Relaxed crystal structures

BaTi(AsO4)2 (C2/m), relaxed in r2SCANh:
{"group": "C2/m", "cell": {"a": 8.35, "b": 5.427, "c": 7.807, "beta": 94.43}, "sites": [["Ba", "2a", 0, 0, 0], ["Ti", "2c", 0, 0, 0.5], ["As", "4i", 0.3701, 0, 0.7047], ["O", "4i", 0.2259, 0, 0.5435], ["O", "4i", 0.3119, 0, 0.9022], ["O", "8j", 0.0138, 0.2479, 0.3181]]}

HfTiO4 (P2/c), relaxed in r2SCANh:
{"group": "P2/c", "cell": {"a": 4.761, "b": 5.51, "c": 5.03, "beta": 93.11}, "sites": [["Hf", "2f", 0.5, 0.6975, 0.25], ["Ti", "2e", 0, 0.175, 0.25], ["O", "4g", 0.2228, 0.0997, 0.9474], ["O", "4g", 0.2655, 0.39, 0.4053]]}

HfTiO4 (Cmmm), relaxed in r2SCANh:
{"group": "Cmmm", "cell": {"a": 6.676, "b": 6.614, "c": 3.096}, "sites": [["Ti", "2a", 0, 0, 0], ["Hf", "2c", 0.5, 0, 0.5], ["O", "4i", 0, 0.2948, 0], ["O", "4h", 0.1867, 0, 0.5]]}

ZnTiTa2O8 (P2), relaxed in r2SCANh:
{"group": "P2", "cell": {"a": 4.649, "b": 5.649, "c": 4.992, "beta": 90.16}, "sites": [["Ta", "1a", 0, 0.175, 0], ["Ta", "1b", 0, 0.8132, 0.5], ["Zn", "1c", 0.5, 0.6791, 0], ["Ti", "1d", 0.5, 0.3343, 0.5], ["O", "2e", 0.2375, 0.1206, 0.6712], ["O", "2e", 0.2107, 0.8945, 0.1776], ["O", "2e", 0.2678, 0.3747, 0.1791], ["O", "2e", 0.2686, 0.6077, 0.6547]]}

Y2TiWO8 (I-4), relaxed in r2SCANh:
{"group": "I-4", "cell": {"a": 5.132, "c": 10.978}, "sites": [["W", "2a", 0, 0, 0], ["Ti", "2c", 0, 0.5, 0.25], ["Y", "2b", 0, 0, 0.5], ["Y", "2d", 0, 0.5, 0.75], ["O", "8g", 0.2486, 0.1629, 0.0849], ["O", "8g", 0.8279, 0.7499, 0.3394]]}

Hf3TiO8 (P1), relaxed in r2SCANh:
{"group": "P1", "cell": {"a": 5.057, "b": 5.051, "c": 5.307, "alpha": 89.05, "beta": 98.09, "gamma": 88.23}, "sites": [["Ti", "1a", 0.276, 0.045, 0.208], ["Hf", "1a", 0.748, 0.5478, 0.3008], ["Hf", "1a", 0.7561, 0.9722, 0.8005], ["Hf", "1a", 0.3084, 0.4709, 0.7296], ["O", "1a", 0.1092, 0.3039, 0.3698], ["O", "1a", 0.9876, 0.8145, 0.1437], ["O", "1a", 0.9696, 0.6981, 0.6368], ["O", "1a", 0.0962, 0.1902, 0.8775], ["O", "1a", 0.4747, 0.7964, 0.4696], ["O", "1a", 0.5684, 0.2437, 0.0644], ["O", "1a", 0.6103, 0.2901, 0.5706], ["O", "1a", 0.4931, 0.742, 0.9798]]}

Hf3TiO8 (I-42m), relaxed in r2SCANh:
{"group": "I-42m", "cell": {"a": 5.004, "c": 10.376}, "sites": [["Ti", "2a", 0, 0, 0], ["Hf", "2b", 0, 0, 0.5], ["Hf", "4d", 0, 0.5, 0.25], ["O", "8i", 0.2077, 0.2077, 0.3432], ["O", "8i", 0.2231, 0.2231, 0.0919]]}

Lu2TiWO8 (P2), relaxed in r2SCANh:
{"group": "P2", "cell": {"a": 4.977, "b": 5.359, "c": 5.189, "beta": 97.09}, "sites": [["W", "1a", 0, 0.194, 0], ["Ti", "1b", 0, 0.8074, 0.5], ["Lu", "1c", 0.5, 0.7526, 0], ["Lu", "1d", 0.5, 0.2836, 0.5], ["O", "2e", 0.2386, 0.0846, 0.7645], ["O", "2e", 0.2256, 0.9495, 0.2489], ["O", "2e", 0.2407, 0.4237, 0.1431], ["O", "2e", 0.2569, 0.6006, 0.6473]]}

Hf3TiO8 (P2), relaxed in r2SCANh:
{"group": "P2", "cell": {"a": 4.821, "b": 5.656, "c": 5.125, "beta": 91.29}, "sites": [["Ti", "1a", 0, 0.18, 0], ["Hf", "1b", 0, 0.8296, 0.5], ["Hf", "1c", 0.5, 0.6848, 0], ["Hf", "1d", 0.5, 0.3151, 0.5], ["O", "2e", 0.2189, 0.1137, 0.6905], ["O", "2e", 0.2275, 0.9011, 0.1733], ["O", "2e", 0.259, 0.3848, 0.1617], ["O", "2e", 0.2816, 0.6068, 0.6641]]}

Hf3TiO8 (Fmm2), relaxed in r2SCANh:
{"group": "Fmm2", "cell": {"a": 6.974, "b": 7.18, "c": 10.375}, "sites": [["Hf", "4a", 0, 0, 0], ["Hf", "8b", 0.25, 0.25, 0.2503], ["Ti", "4a", 0, 0, 0.4905], ["O", "8c", 0, 0.2015, 0.1564], ["O", "8c", 0, 0.2294, 0.4065], ["O", "8d", 0.2151, 0, 0.8427], ["O", "8d", 0.217, 0, 0.5901]]}

HfTiO4 (C2/c), relaxed in r2SCANh:
{"group": "C2/c", "cell": {"a": 6.56, "b": 10.337, "c": 4.865, "beta": 130.68}, "sites": [["Hf", "4e", 0, 0.1302, 0.25], ["Ti", "4e", 0, 0.599, 0.25], ["O", "8f", 0.157, 0.2908, 0.643], ["O", "8f", 0.2402, 0.0338, 0.7649]]}

Hf3TiO8 (P-43m), relaxed in r2SCANh:
{"group": "P-43m", "cell": {"a": 5.038}, "sites": [["Hf", "3c", 0, 0.5, 0.5], ["Ti", "1a", 0, 0, 0], ["O", "4e", 0.2123, 0.2123, 0.2123], ["O", "4e", 0.7074, 0.7074, 0.7074]]}
